Computed properties of AgGa3As2Te2 (P-4m2)

AgGa3As2Te2 was modelled from AgIn3As2Te2 (P-4m2; itself a constructed crystal) by replacing In by Ga.

The geometry is from r2SCAN (VASP, 450 eV cutoff) under symmetry constraints. Single-point runs followed with the hybrid HSE06 (VASP). Values from PBEsol (VASP) and the machine-learned potential PET-MAD-S 1.6 follow a separate relaxation.

Computing times, on virtual CPUs of a shared Intel Xeon server
Method | k-points | One run
r2SCAN (VASP) | 6×6×2 | not given
r2SCAN (GPAW) | 6×6×2 | 2.2 min on 4 CPUs
PBEsol (VASP) | 6×6×2 | not given
revTPSS (VASP) | 6×6×2 | not given
HSE06 (VASP) | 4×4×1 | not given
PET-MAD-S 1.6 | n/a | under 1 s on 1 CPU
One run is the wall time to compute the 8-atom cell from scratch, at fixed geometry with those k-points, plus any analysis of its bands, orbitals and charges, which differs between methods.

Spin-orbit coupling is left out of the properties listed below, though the crystal holds Te.

The crystal is tetragonal (P-4m2). Its primitive cell in JSON:
{"lattice_angstrom": [[0.0, 4.1397, 0.0], [0.0, 0.0, 4.1397], [12.3796, 0.0, 0.0]], "species": ["As", "As", "Ag", "Ga", "Ga", "Ga", "Te", "Te"], "fractional": [[0.0, 0.5, 0.3887], [0.5, 0.0, 0.6113], [0.0, 0.0, 0.0], [0.0, 0.0, 0.5], [0.5, 0.5, 0.2778], [0.5, 0.5, 0.7222], [0.0, 0.5, 0.8525], [0.5, 0.0, 0.1475]]}

Ag has 4 Te at 2.76 Å.

At 0 K, PET-MAD-S 1.6 finds no imaginary vibration in a supercell of 32 atoms.

Method | Band gap (eV) | Formation energy (eV/atom) | Volume per atom (Å³) | Bulk modulus (GPa)
r2SCAN | 0.24 | −0.363 | 26.52 | n/a
HSE06 | 0.73 | n/a | n/a | n/a
PBEsol | 0.00 | −0.237 | 26.16 | n/a
PET-MAD-S 1.6 | n/a | −0.375 | 26.61 | 53

The r2SCAN gap is so narrow that the bands may be crossed or inverted.